Relaxed surfaces of Ba3SrNb2O9 (P63/m)

Miller indices refer to the conventional cell with roughly a = 6.1 Å, c = 15.4 Å. A slab's termination, or an adsorbate's site, needn't be the most stable one. Unless it was free, the lattice is the bulk crystal's, which may come from another functional.

A (10-14) slab (24 Ba, 16 Nb, 72 O and 8 Sr atoms), relaxed in r2SCAN with the first 46 atoms held:
120
Lattice="6.0768 0 0 0 26.1408 0 0 0 28.2008" pbc="T T F"
O 4.65 7.266 12.045
Ba 0 13.135 11.983
Ba 3.038 19.726 12.058
Nb 0 0.359 12.383
O 5.799 15.904 12.408
O 0.373 19.847 12.405
Ba 3.038 2.654 12.54
Sr 0 9.189 12.54
Ba 3.038 15.724 12.54
Sr 0 22.259 12.54
O 0.278 2.474 12.673
Nb 0 18.019 12.698
O 5.704 24.672 12.675
O 1.427 11.112 13.036
Ba 3.038 24.793 13.023
Ba 0 5.242 13.098
O 2.665 5.538 13.317
O 4.277 10.591 13.419
Nb 3.038 12.017 13.423
O 4.465 18.119 13.677
O 4.612 0.819 13.891
O 1.852 13.709 14.024
O 1.239 17.598 14.06
O 1.8 22.682 14.14
O 1.187 0.431 14.177
O 4.503 13.321 14.309
O 4.65 22.162 14.524
Nb 0 2.123 14.778
O 4.838 3.549 14.782
O 0.373 8.601 14.884
Ba 3.038 8.897 15.103
O 1.612 3.028 15.165
Ba 0 15.488 15.178
O 2.76 11.666 15.528
O 3.412 15.609 15.525
Nb 3.038 22.262 15.503
Sr 3.038 4.951 15.66
Ba 0 11.486 15.66
Sr 3.038 18.021 15.66
Ba 0 24.556 15.66
Nb 3.038 13.781 15.818
O 2.665 20.434 15.796
O 3.317 24.377 15.793
Ba 0 20.555 16.143
Ba 3.038 1.004 16.218
O 4.465 6.874 16.156
O 1.511 4.666 8.131
O 4.61 11.761 8.129
O 4.547 4.384 8.285
O 0.306 9.08 8.478
O 4.72 22.18 8.629
O 0.35 17.325 8.701
Nb 5.901 10.796 9.016
Ba 2.996 17.486 9.036
O 2.672 24.063 9.09
Nb 2.969 4.543 9.213
Ba 6.017 6.504 9.189
Sr 3.125 13.304 9.409
O 2.857 20.263 9.422
Sr 3.025 0.372 9.483
O 3.259 6.585 9.547
O 1.408 11.657 9.467
Ba 0.032 19.99 9.516
Ba 0.065 24.117 9.493
Nb 3.127 22.226 9.645
Ba 2.872 9.194 9.697
O 2.707 2.653 9.755
O 4.465 15.4 9.825
Ba 6.068 3.056 9.901
O 1.343 14.985 10.168
Nb 0.004 16.297 10.228
O 1.185 22.175 10.365
O 5.075 10.508 10.633
O 4.935 0.54 10.841
O 1.535 5.017 10.88
O 4.863 17.99 10.921
O 4.247 4.659 11.113
O 1.483 17.623 11.197
O 1.599 0.141 11.349
O 3.925 22.322 11.312
Nb 3.048 6.329 11.649
O 1.841 7.828 11.582
O 3.387 12.972 11.807
O 5.728 1.168 16.394
O 1.198 6.312 16.619
Nb 6.067 7.811 16.552
O 1.439 13.999 16.852
O 5.19 17.959 16.888
O 1.555 22.657 17.004
O 4.868 9.481 17.088
O 1.503 9.123 17.321
O 4.252 22.291 17.279
O 4.18 13.6 17.36
O 4.04 3.631 17.568
O 1.854 18.105 17.836
Nb 3.035 23.984 17.973
O 1.696 25.296 18.032
Ba 3.047 11.084 18.3
O 0.332 11.487 18.446
O 4.65 24.881 18.376
Ba 0.166 4.946 18.504
Nb 5.988 18.055 18.556
O 1.631 2.482 18.734
O 5.856 7.554 18.654
Sr 0.013 13.768 18.717
Ba 2.974 16.164 18.708
Ba 3.006 20.29 18.685
Sr 5.99 0.835 18.792
O 0.182 20.017 18.779
Ba 3.098 7.636 19.012
Nb 0.07 9.597 18.988
O 0.366 16.218 19.111
Nb 3.215 3.343 19.185
Ba 0.042 22.794 19.165
O 2.689 22.956 19.5
O 4.395 18.101 19.571
O 2.733 5.06 19.722
O 4.569 9.756 19.916
O 4.506 2.378 20.072
O 1.528 9.473 20.069

A (0001) slab (12 Ba, 8 Nb, 36 O and 4 Sr atoms), relaxed in r2SCAN with the first 22 atoms held:
60
Lattice="6.0768 0 0 0 10.5254 0 0 0 31.2985" pbc="T T F"
Nb 3.038 1.754 13.262
Nb 0 7.017 13.262
Ba 0 3.508 13.758
Ba 3.038 8.771 13.758
O 4.277 0.608 14.11
O 1.427 1.255 14.11
O 3.412 3.4 14.11
O 1.239 5.871 14.11
O 4.465 6.517 14.11
O 0.373 8.663 14.11
Sr 0 0 15.649
Sr 3.038 5.263 15.649
O 5.704 1.863 17.188
O 1.612 4.008 17.188
O 4.838 4.655 17.188
O 2.665 7.125 17.188
O 4.65 9.271 17.188
O 1.8 9.917 17.188
Ba 3.038 1.754 17.54
Ba 0 7.017 17.54
Nb 0 3.508 18.037
Nb 3.038 8.771 18.037
Sr 6.015 0.052 8.138
O 4.095 0.496 9.274
O 1.287 1.36 9.399
O 0.37 8.757 9.394
O 3.453 3.334 9.466
O 1.294 5.95 9.525
O 4.519 6.496 9.488
Ba 6.043 3.681 9.852
Ba 3.037 8.631 9.949
Nb 2.987 1.759 10.256
Nb 0.014 7.046 10.265
Ba 3.029 5.266 11.629
O 4.481 2.219 11.737
O 2.731 0.215 11.766
O 1.841 2.749 11.756
O 5.811 5.503 11.783
O 1.469 7.595 11.806
O 4.894 8.058 11.793
Ba 0.008 10.518 11.871
Ba 3.031 5.27 19.427
O 1.197 2.513 19.542
O 0.307 5.048 19.532
O 4.221 7.73 19.505
O 1.57 8.193 19.493
O 3.304 10.285 19.515
O 4.634 3.044 19.562
Ba 0.009 10.523 19.67
Nb 0.051 3.503 21.042
Nb 3.025 8.743 21.033
Ba 0.001 7.157 21.35
Ba 3.072 1.582 21.446
O 5.662 1.929 21.833
O 4.597 9.292 21.81
O 1.744 9.838 21.773
O 1.751 3.902 21.9
O 2.668 7.031 21.904
O 5.02 4.767 22.024
Sr 3.101 5.211 23.16

A (10-14) slab (24 Ba, 16 Nb, 72 O and 8 Sr atoms), relaxed in r2SCAN with the first 46 atoms held:
120
Lattice="6.0768 0 0 0 26.1408 0 0 0 28.3607" pbc="T T F"
O 4.65 7.266 12.125
Ba 0 13.135 12.063
Ba 3.038 19.726 12.138
Nb 0 0.359 12.463
O 5.799 15.904 12.488
O 0.373 19.847 12.485
Ba 3.038 2.654 12.62
Sr 0 9.189 12.62
Ba 3.038 15.724 12.62
Sr 0 22.259 12.62
O 0.278 2.474 12.753
Nb 0 18.019 12.778
O 5.704 24.672 12.755
O 1.427 11.112 13.116
Ba 3.038 24.793 13.103
Ba 0 5.242 13.178
O 2.665 5.538 13.397
O 4.277 10.591 13.499
Nb 3.038 12.017 13.503
O 4.465 18.119 13.757
O 4.612 0.819 13.971
O 1.852 13.709 14.104
O 1.239 17.598 14.14
O 1.8 22.682 14.22
O 1.187 0.431 14.257
O 4.503 13.321 14.389
O 4.65 22.162 14.604
Nb 0 2.123 14.858
O 4.838 3.549 14.861
O 0.373 8.601 14.964
O 1.612 3.028 15.245
Ba 3.038 8.897 15.183
Ba 0 15.488 15.258
O 2.76 11.666 15.608
O 3.412 15.609 15.605
Nb 3.038 22.262 15.583
Sr 3.038 4.951 15.74
Ba 0 11.486 15.74
Sr 3.038 18.021 15.74
Ba 0 24.556 15.74
Nb 3.038 13.781 15.898
O 2.665 20.434 15.876
O 3.317 24.377 15.873
O 4.465 6.874 16.236
Ba 0 20.555 16.223
Ba 3.038 1.004 16.298
O 0.469 9.281 7.875
O 5.009 4.706 8.509
O 0.665 0.397 8.584
O 4.296 11.502 8.584
O 4.594 21.997 8.621
O 0.388 17.221 8.754
Nb 5.932 10.666 8.87
Ba 2.994 17.642 9.101
Sr 2.885 0.34 9.311
Ba 5.99 24.307 9.332
O 2.832 2.929 9.404
Ba 0.033 7.033 9.389
Sr 2.993 13.496 9.399
O 1.204 11.776 9.54
O 3.093 24.12 9.508
Nb 3.534 4.655 9.58
Ba 0.027 20.084 9.58
O 2.771 20.156 9.577
Ba 0.177 2.48 9.653
O 3.428 6.675 9.691
Nb 3.139 22.215 9.787
O 4.428 15.382 9.933
Nb 6.068 16.296 10.316
O 1.192 22.258 10.313
O 5.473 9.65 10.367
O 1.261 14.876 10.36
Ba 2.941 10.029 10.531
O 1.717 5.191 10.795
O 4.895 17.951 10.988
O 4.775 0.707 11.14
O 4.364 4.578 11.249
O 1.482 17.551 11.277
O 3.961 22.076 11.445
O 1.614 0.355 11.484
O 3.399 12.657 11.725
Nb 2.967 6.475 11.761
O 1.833 7.943 11.792
O 5.716 1.483 16.636
O 1.206 6.197 16.569
Nb 0.072 7.665 16.6
O 1.425 13.785 16.877
O 5.154 18.204 16.916
O 4.752 9.561 17.112
O 1.556 22.73 17.084
O 4.341 13.433 17.221
O 4.221 22.33 17.372
O 1.322 8.949 17.566
Ba 0.097 4.11 17.83
O 3.642 4.49 17.994
O 1.846 18.023 18.048
Nb 3.047 23.985 18.045
O 1.777 25.405 18.001
O 4.687 24.898 18.427
Nb 5.976 18.066 18.573
O 5.688 7.464 18.67
Ba 2.862 11.66 18.708
O 1.834 2.364 18.821
Nb 5.581 9.484 18.78
O 0.267 20.124 18.784
Ba 3.012 20.196 18.781
O 6.022 16.16 18.852
Sr 0.045 0.644 18.962
Ba 3.006 7.107 18.972
O 0.206 11.21 18.956
Ba 3.125 15.973 19.028
Sr 0.154 13.8 19.05
Ba 0.044 22.639 19.26
Nb 3.183 3.474 19.49
O 2.65 23.059 19.606
O 4.521 18.283 19.74
O 4.82 2.638 19.777
O 2.373 13.742 19.777
O 4.106 9.434 19.852
O 2.569 4.859 20.486

A (10-14) slab (36 Ba, 24 Nb, 108 O and 12 Sr atoms), relaxed in r2SCAN with the first 60 atoms held:
180
Lattice="6.0768 0 0 0 26.1408 0 0 0 34.4412" pbc="T T F"
O 1.8 22.682 14.14
O 1.187 0.431 14.177
O 4.503 13.321 14.309
O 4.65 22.162 14.524
Nb 0 2.123 14.778
O 4.838 3.549 14.782
O 0.373 8.601 14.884
Ba 3.038 8.897 15.103
O 1.612 3.028 15.165
Ba 0 15.488 15.178
O 2.76 11.666 15.528
O 3.412 15.609 15.525
Nb 3.038 22.262 15.503
Sr 3.038 4.951 15.66
Ba 0 11.486 15.66
Sr 3.038 18.021 15.66
Ba 0 24.556 15.66
Nb 3.038 13.781 15.818
O 2.665 20.434 15.796
O 3.317 24.377 15.793
Ba 0 20.555 16.143
Ba 3.038 1.004 16.218
O 4.465 6.874 16.156
O 5.704 1.3 16.437
O 1.239 6.353 16.539
Nb 0 7.779 16.543
O 1.427 13.881 16.797
O 1.574 22.721 17.012
O 4.89 9.471 17.144
O 4.277 13.36 17.181
O 4.838 18.444 17.261
O 4.225 22.333 17.297
O 1.465 9.083 17.43
O 1.612 17.924 17.644
Nb 3.038 24.026 17.898
O 1.8 25.451 17.902
O 3.412 4.363 18.004
Ba 0 4.659 18.223
Ba 3.038 11.25 18.298
O 4.65 24.931 18.285
O 5.799 7.428 18.648
O 0.373 11.371 18.646
Nb 0 18.024 18.623
Sr 0 0.713 18.781
Ba 3.038 7.248 18.781
Sr 0 13.783 18.781
Ba 3.038 20.319 18.781
Nb 0 9.543 18.938
O 5.704 16.196 18.916
O 0.278 20.139 18.913
O 1.427 2.636 19.276
Ba 3.038 16.317 19.263
Ba 0 22.907 19.338
O 2.665 23.203 19.557
O 4.277 2.115 19.66
Nb 3.038 3.541 19.663
O 4.465 9.643 19.917
O 4.612 18.484 20.132
O 1.852 5.233 20.264
O 1.239 9.122 20.301
O 4.529 11.701 8.109
O 1.503 4.716 8.216
O 4.554 4.481 8.303
O 0.342 9.121 8.472
O 0.38 17.396 8.694
O 4.715 22.204 8.745
Nb 5.882 10.827 8.995
Ba 3.019 17.602 9.085
Ba 6.017 6.575 9.245
Nb 2.996 4.613 9.256
O 2.729 24.12 9.258
O 1.35 11.757 9.434
Sr 3.131 13.376 9.365
Ba 0.08 24.155 9.538
Sr 3.115 0.409 9.553
O 3.226 6.659 9.567
Ba 2.861 9.276 9.642
Ba 0.027 20.008 9.598
O 2.899 20.283 9.588
O 4.511 15.414 9.749
O 2.774 2.731 9.807
Nb 3.137 22.246 9.785
Ba 0.01 3.108 9.909
O 1.389 15.027 10.137
Nb 0.025 16.327 10.186
O 1.19 22.193 10.411
O 5.08 10.53 10.624
O 5.2 0.561 10.667
O 4.864 17.974 10.925
O 1.554 5.081 10.989
O 4.249 4.761 11.156
O 1.494 17.679 11.213
O 1.822 0.287 11.491
O 3.895 22.348 11.47
O 1.829 7.927 11.573
Nb 3.021 6.434 11.673
O 3.418 12.957 11.76
Ba 0.098 13.138 11.932
O 4.661 7.346 11.981
Nb 0.112 0.407 12.343
O 5.854 15.925 12.311
Ba 3 19.786 12.295
O 0.255 19.862 12.424
Ba 3.014 2.808 12.53
Sr 6.052 9.256 12.509
Ba 3.052 15.709 12.525
O 5.846 24.681 12.524
O 0.265 2.448 12.637
Sr 0.027 22.249 12.584
Nb 6.063 17.986 12.688
O 1.466 11.14 13.039
Ba 3.132 24.714 13.023
Ba 6.057 5.397 13.14
O 2.671 5.765 13.417
Nb 3.084 12.041 13.403
O 4.317 10.637 13.522
O 4.458 18.039 13.692
O 4.666 0.787 13.776
O 1.857 13.734 14.026
O 1.235 17.635 14.062
O 1.804 14.169 20.379
O 1.181 18.071 20.415
O 4.449 4.876 20.665
O 4.658 13.765 20.75
O 4.798 21.168 20.919
Nb 6.031 19.763 21.038
O 0.367 26.04 21.024
Ba 3.059 0.267 21.301
Ba 5.983 7.091 21.418
O 1.573 20.665 21.402
O 2.773 3.216 21.804
Nb 3.052 13.818 21.753
Ba 0.024 2.855 21.911
O 3.27 7.124 21.917
Sr 3.011 9.556 21.857
Ba 6.063 16.095 21.916
Sr 3.063 22.548 21.932
O 2.783 11.942 22.017
Nb 2.927 5.257 22.098
Ba 0.038 12.018 22.146
O 3.261 15.88 22.13
Ba 2.94 18.667 22.509
O 4.455 24.459 22.461
O 5.698 18.847 22.681
Nb 0.017 25.371 22.769
O 1.217 5.377 22.95
O 1.21 23.877 22.868
O 5.22 9.457 22.971
O 1.544 14.125 23.228
O 4.866 0.903 23.285
O 1.484 0.583 23.452
O 4.251 13.83 23.516
O 3.915 5.103 23.775
O 4.035 21.275 23.817
O 1.849 9.612 24.03
Nb 3.013 15.477 24.255
O 1.65 16.778 24.304
Ba 3.029 2.556 24.533
O 0.264 2.933 24.634
Nb 5.978 9.558 24.657
O 4.604 16.39 24.692
Ba 3.011 11.796 24.843
Ba 0.177 22.529 24.799
Sr 6 5.255 24.888
Ba 2.958 7.649 24.903
O 0.139 11.521 24.853
O 5.889 25.146 24.875
O 1.688 20.047 25.007
Sr 5.984 18.429 25.076
Nb 0.042 1.05 25.185
O 0.31 7.685 25.183
Ba 3.098 25.23 25.196
Ba 0.019 14.203 25.356
Nb 3.234 20.977 25.446
O 4.4 9.601 25.696
O 2.658 14.409 25.748
O 2.696 22.684 25.969
O 4.562 1.183 26.138
O 1.535 0.948 26.225
O 4.586 20.104 26.332
